Relaxed crystal structures

PtRhTe2 (R3m), relaxed in r2SCAN+rVV10:
{"group": "R3m", "cell": {"a": 3.946, "c": 20.003}, "sites": [["Pt", "3a", 0, 0, 0.3705], ["Rh", "3a", 0, 0, 0.6301], ["Te", "3a", 0, 0, 0.0977], ["Te", "3a", 0, 0, 0.905]]}

PdPtTe2 (R3m), relaxed in r2SCAN+rVV10:
{"group": "R3m", "cell": {"a": 3.981, "c": 19.932}, "sites": [["Pt", "3a", 0, 0, 0.3705], ["Pd", "3a", 0, 0, 0.6319], ["Te", "3a", 0, 0, 0.0981], ["Te", "3a", 0, 0, 0.9031]]}

BiRhTe2 (P21/m), relaxed in r2SCAN+rVV10:
{"group": "P2_1/m", "cell": {"a": 6.866, "b": 4.063, "c": 8.473, "beta": 96.5}, "sites": [["Rh", "2e", 0.7618, 0.25, 0.0139], ["Bi", "2e", 0.3375, 0.25, 0.4768], ["Te", "2e", 0.4201, 0.25, 0.1415], ["Te", "2e", 0.0469, 0.25, 0.8308]]}

NiPdTe2 (P-3m1), relaxed in r2SCAN+rVV10:
{"group": "P-3m1", "cell": {"a": 4.067, "c": 5.516}, "sites": [["Ni", "1a", 0, 0, 0], ["Pd", "1b", 0, 0, 0.5], ["Te", "2d", "1/3", "2/3", 0.2283]]}

PdRhTe2 (P-3m1), relaxed in r2SCAN+rVV10:
{"group": "P-3m1", "cell": {"a": 4.04, "c": 12.025}, "sites": [["Rh", "2c", 0, 0, 0.2835], ["Pd", "2d", "1/3", "2/3", 0.9389], ["Te", "2d", "1/3", "2/3", 0.1726], ["Te", "2d", "1/3", "2/3", 0.6044]]}

Pd2RhTe2 (P-3m1), relaxed in r2SCAN+rVV10:
{"group": "P-3m1", "cell": {"a": 4.064, "c": 6.922}, "sites": [["Rh", "1a", 0, 0, 0], ["Pd", "2d", "1/3", "2/3", 0.6059], ["Te", "2d", "1/3", "2/3", 0.1993]]}
